Relaxed structures from a DFT study of anatase TiO2 with 1 Be for Ti and 1 interstitial Be in 16 formula units; lowest arrangement found, stress-free

They can include metastable forms, forms that only their symmetry keeps from distorting, and reference structures, such as a clean host or a free molecule. Many lattices were held, and may come from another functional. Learned potentials proposed many of the starting structures, and made any amorphous part.

A crystal, started in the anatase structure (2 Be, 32 O and 15 Ti atoms), loosely relaxed in PBEsol with the lattice free:
49
Lattice="7.5462 -0.0004 0.0156 -0.0004 7.5438 -0.0259 0.0194 -0.0321 9.5528" pbc="T T T"
Ti 0.019 3.854 -0.013
Ti 7.527 7.465 0.017
O 7.497 5.666 0.139
O 3.766 1.878 0.393
O 7.526 1.931 0.428
O 3.814 5.634 0.394
O 3.968 7.535 1.919
O 0.068 0.011 1.96
O 3.632 3.746 1.996
O 0.146 3.839 1.99
Ti 7.505 1.977 2.306
Ti 3.837 1.873 2.359
Ti 3.887 5.631 2.376
Be 1.495 7.447 2.499
O 1.912 1.439 2.763
O 5.688 1.948 2.76
Be 7.227 5.114 2.787
O 5.703 5.506 2.79
O 2.037 6.05 2.815
O 0.043 1.931 4.333
O 3.794 1.862 4.326
O 0.051 5.463 4.282
O 3.825 5.568 4.382
Ti 1.879 5.608 4.746
Ti 1.917 1.852 4.824
Ti 5.711 1.872 4.791
Ti 5.669 5.631 4.779
O 1.958 3.725 5.144
O 5.734 7.509 5.133
O 5.672 3.726 5.197
O 1.861 7.499 5.173
O 1.962 1.848 6.741
O 5.653 1.847 6.74
O 1.882 5.618 6.727
O 5.729 5.629 6.753
Ti 5.716 7.515 7.143
Ti 1.91 3.747 7.158
Ti 5.702 3.739 7.17
Ti 1.904 7.494 7.163
O 0.04 0.026 7.545
O 0.031 3.69 7.525
O 3.804 7.471 7.533
O 3.803 3.762 7.557
O 5.689 0.017 9.125
O 1.917 3.738 9.105
O 5.677 3.704 9.143
O 1.923 7.51 9.153
Ti 3.8 3.727 9.521
Ti 3.82 7.488 9.503

A crystal, started in the anatase structure (2 Be, 32 O and 15 Ti atoms), loosely relaxed in PBEsol with the lattice free:
49
Lattice="7.5251 -0.0047 0.0067 -0.0047 7.5524 -0.0363 0.0084 -0.045 9.5612" pbc="T T T"
Ti 0.012 7.503 0.003
Ti 0.011 3.874 0.054
O 7.502 5.687 0.197
O 3.818 1.849 0.446
O 7.461 1.915 0.447
O 3.841 5.651 0.432
O 0.428 0.062 1.957
O 3.84 3.744 2.018
O 7.49 3.82 2.019
O 3.361 7.517 1.977
Be 1.829 7.094 2.236
Ti 0.01 1.945 2.333
Ti 3.784 1.89 2.416
Ti 3.917 5.562 2.417
O 5.663 1.709 2.782
O 1.909 2.002 2.833
Be 7.246 5.155 2.807
O 1.937 5.666 2.797
O 5.724 5.69 2.791
O 3.792 1.768 4.374
O 0.013 1.889 4.389
O 0.013 5.415 4.359
O 3.815 5.6 4.376
Ti 1.886 1.843 4.798
Ti 5.677 1.824 4.802
Ti 1.861 5.564 4.758
Ti 5.663 5.608 4.831
O 1.852 7.483 5.118
O 1.981 3.712 5.208
O 5.606 3.693 5.2
O 5.721 7.483 5.194
O 1.874 5.61 6.747
O 1.934 1.826 6.767
O 5.635 1.822 6.78
O 5.692 5.601 6.778
Ti 1.878 7.494 7.124
Ti 1.891 3.72 7.189
Ti 5.692 3.702 7.187
Ti 5.695 7.502 7.159
O 0.027 -0.003 7.579
O 0.03 3.688 7.561
O 3.784 3.733 7.601
O 3.785 7.463 7.553
O 1.912 -0.043 9.135
O 5.662 3.711 9.147
O 5.663 -0.029 9.189
O 1.911 3.714 9.177
Ti 3.796 3.712 9.538
Ti 3.788 7.481 9.475

A crystal, started in the anatase structure (2 Be, 32 O and 15 Ti atoms), loosely relaxed in PBEsol with the lattice free:
49
Lattice="7.5251 0.0085 0.0038 0.0085 7.5333 -0.025 0.0047 -0.031 9.6046" pbc="T T T"
Ti 0.011 3.871 0.02
Ti 0.012 7.485 0.003
O 7.478 5.69 0.137
O 3.815 1.901 0.418
O 7.451 1.957 0.426
O 3.838 5.657 0.412
O 0.29 0.046 1.914
O 3.504 0.011 1.95
O 0.052 3.842 2.011
O 3.639 3.77 2.018
Ti 7.489 1.956 2.313
Ti 3.809 1.936 2.387
Ti 3.841 5.616 2.411
Be 1.833 7.473 2.372
O 1.884 1.621 2.827
O 5.647 1.785 2.761
Be 7.199 5.171 2.79
O 5.67 5.646 2.787
O 1.958 5.943 2.859
O 7.523 5.457 4.334
O 3.773 1.891 4.352
O 7.525 1.972 4.373
O 3.798 5.591 4.398
Ti 1.869 1.892 4.84
Ti 5.662 1.886 4.825
Ti 1.837 5.628 4.758
Ti 5.638 5.649 4.814
O 5.611 3.744 5.221
O 1.937 3.752 5.191
O 1.848 7.516 5.183
O 5.698 7.522 5.189
O 1.93 1.873 6.773
O 5.609 1.87 6.775
O 1.852 5.638 6.77
O 5.692 5.643 6.784
Ti 5.683 -0.006 7.206
Ti 1.872 3.769 7.199
Ti 5.675 3.757 7.203
Ti 1.873 7.511 7.173
O 0.009 0.05 7.582
O 0.012 3.702 7.577
O 3.769 3.783 7.612
O 3.779 7.485 7.577
O 1.896 0.014 9.173
O 5.647 0.029 9.189
O 1.893 3.743 9.17
O 5.646 3.742 9.17
Ti 3.78 3.755 9.548
Ti 3.797 7.505 9.514

A crystal, started in the anatase structure (2 Be, 32 O and 15 Ti atoms), loosely relaxed in PBEsol with the lattice free:
49
Lattice="7.531 0.0105 0.0216 0.0105 7.5284 0.0079 0.0269 0.0099 9.5947" pbc="T T T"
Ti 0.012 7.486 0.046
Ti 3.754 7.476 0.047
O 3.797 1.871 0.413
O 7.514 1.877 0.448
O 0.042 5.628 0.394
O 3.708 5.625 0.399
O 3.762 3.742 1.996
O 7.514 3.752 2.002
O 0.052 7.516 1.993
O 3.707 7.516 1.992
Ti 3.795 1.89 2.345
Ti 0.012 1.886 2.363
Ti 3.826 5.614 2.446
Ti 7.441 5.643 2.463
O 5.629 5.625 2.584
O 1.899 1.943 2.84
O 5.665 1.911 2.836
O 1.826 5.499 2.843
O 3.716 5.93 4.327
O 3.794 1.566 4.379
O 0.025 1.752 4.432
O 7.476 5.813 4.449
Ti 1.827 5.606 4.726
Ti 1.852 1.919 4.804
Ti 5.7 1.979 4.842
Be 3.863 7.454 4.816
O 5.608 3.73 5.218
O 1.994 3.759 5.171
Be 6.126 6.006 5.237
O 2.164 7.521 5.256
O 5.44 7.475 5.262
O 1.907 1.883 6.768
O 5.684 1.866 6.809
O 1.799 5.641 6.789
O 5.893 5.685 6.794
Ti 5.677 3.827 7.135
Ti 1.897 3.777 7.231
Ti 5.664 0.023 7.293
Ti 1.887 7.51 7.253
O 0.03 0.067 7.624
O 0.026 3.693 7.602
O 3.808 3.824 7.597
O 3.794 7.478 7.635
O 1.903 0.028 9.196
O 1.914 3.725 9.164
O 5.675 3.798 9.188
O 5.676 7.504 9.24
Ti 3.813 3.78 9.581
Ti 7.536 3.778 9.608

A crystal, started in the anatase structure (2 Be, 32 O and 15 Ti atoms), relaxed in PBEsol with the lattice free:
49
Lattice="7.5449 -0.0017 -0.0156 -0.0017 7.5505 -0.0043 -0.0195 -0.0053 9.5418" pbc="T T T"
Ti 3.731 3.824 -0.001
Ti 0.059 7.531 -0.002
Ti 3.718 7.51 0.022
O 3.76 1.89 0.315
Be 5.434 1.891 0.338
O 0.256 1.893 0.365
O 4.021 5.664 0.368
O 7.361 5.664 0.353
O 5.687 1.884 1.952
O 0.081 3.797 1.963
O 3.694 3.79 1.965
O 0.092 7.538 1.962
O 3.681 7.54 1.969
Ti 7.492 1.901 2.296
Ti 3.791 5.659 2.423
Ti 7.532 5.666 2.386
Ti 3.815 1.892 2.565
O 1.885 5.659 2.776
O 5.661 5.679 2.8
O 1.874 1.899 2.992
O 4.325 1.857 4.205
O 7.24 1.848 4.278
O 0.011 5.677 4.354
O 3.763 5.665 4.365
Ti 1.866 5.654 4.742
Ti 1.447 1.874 4.783
Ti 5.654 5.654 4.809
Be 5.698 1.585 5.028
O 1.836 0.024 5.167
O 1.821 3.74 5.159
O 5.73 3.869 5.21
O 5.724 7.504 5.237
O 5.692 1.866 6.673
O 1.924 5.658 6.703
O 1.787 1.881 6.78
O 5.601 5.671 6.863
Ti 5.67 3.709 7.015
Ti 1.912 3.768 7.116
Ti 1.91 7.54 7.119
Ti 5.667 7.534 7.107
O 3.763 0 7.585
O -0.003 3.84 7.581
O 3.773 3.764 7.562
O 0.007 7.474 7.599
O 1.896 3.907 9.137
O 5.676 0.403 9.216
O 5.675 3.362 9.221
O 1.894 7.405 9.152
Ti 0.022 3.806 9.516

A crystal, started in the anatase structure (2 Be, 32 O and 15 Ti atoms), relaxed in r2SCAN+rVV10 with the lattice free:
49
Lattice="7.5435 -0.0016 -0.0089 -0.0016 7.5583 -0.0048 -0.0111 -0.006 9.5255" pbc="T T T"
Ti 3.728 3.829 0.004
Ti 0.059 7.543 -0.002
Ti 3.714 7.518 0.027
O 3.752 1.892 0.312
Be 5.423 1.893 0.34
O 0.269 1.896 0.363
O 4.03 5.671 0.366
O 7.348 5.671 0.357
O 5.684 1.884 1.948
O 0.076 3.8 1.964
O 3.701 3.794 1.969
O 0.091 7.548 1.962
O 3.685 7.549 1.973
Ti 7.492 1.905 2.307
Ti 3.796 5.665 2.42
Ti 7.533 5.673 2.386
Ti 3.82 1.895 2.574
O 1.888 5.663 2.765
O 5.664 5.687 2.798
O 1.877 1.902 2.978
O 4.301 1.859 4.225
O 7.248 1.849 4.28
O 0.016 5.686 4.35
O 3.765 5.671 4.363
Ti 1.87 5.659 4.733
Ti 1.464 1.875 4.776
Ti 5.658 5.66 4.807
Be 5.689 1.576 5.022
O 1.831 3.742 5.147
O 1.848 0.025 5.155
O 5.731 3.875 5.199
O 5.722 7.513 5.228
O 5.703 1.867 6.662
O 1.932 5.663 6.693
O 1.792 1.883 6.775
O 5.609 5.677 6.859
Ti 5.676 3.706 7.002
Ti 1.921 3.772 7.105
Ti 1.92 7.546 7.107
Ti 5.674 7.541 7.098
O 3.78 3.761 7.548
O 3.771 0.006 7.573
O 0.005 3.84 7.565
O 0.016 7.485 7.582
O 1.903 3.931 9.126
O 1.902 7.39 9.14
O 5.682 0.408 9.209
O 5.68 3.358 9.212
Ti 0.028 3.81 9.499

A crystal, started in the anatase structure (2 Be, 32 O and 15 Ti atoms), relaxed in LDA with the lattice free:
49
Lattice="7.4818 -0.0012 -0.0095 -0.0012 7.4918 -0.0052 -0.0119 -0.0065 9.4456" pbc="T T T"
Ti 3.704 3.793 0.001
Ti 0.058 7.474 -0.002
Ti 3.692 7.452 0.022
O 3.726 1.876 0.316
Be 5.386 1.876 0.343
O 0.25 1.878 0.356
O 4 5.621 0.367
O 7.291 5.62 0.354
O 5.634 1.87 1.942
O 0.083 3.766 1.947
O 0.094 7.482 1.946
O 3.661 3.76 1.952
O 3.649 7.484 1.956
Ti 7.433 1.885 2.291
Ti 3.764 5.616 2.398
Ti 7.471 5.622 2.367
Ti 3.779 1.878 2.544
O 1.873 5.616 2.742
O 5.618 5.635 2.77
O 1.856 1.884 2.945
O 4.267 1.845 4.188
O 7.187 1.835 4.249
O 0.014 5.631 4.315
O 3.737 5.618 4.328
Ti 1.457 1.859 4.737
Ti 1.858 5.609 4.693
Ti 5.613 5.607 4.766
Be 5.647 1.581 4.983
O 1.832 0.022 5.109
O 1.817 3.71 5.101
O 5.688 3.825 5.15
O 5.679 7.451 5.175
O 5.65 1.849 6.617
O 1.913 5.612 6.64
O 1.777 1.865 6.716
O 5.56 5.623 6.79
Ti 5.629 3.687 6.949
Ti 1.9 3.741 7.046
Ti 1.899 7.479 7.049
Ti 5.626 7.483 7.036
O 3.741 -0.005 7.508
O 3.749 3.736 7.485
O 0.004 3.813 7.498
O 0.014 7.409 7.514
O 1.886 3.879 9.048
O 5.634 0.403 9.127
O 5.632 3.331 9.128
O 1.885 7.342 9.061
Ti 0.03 3.772 9.422
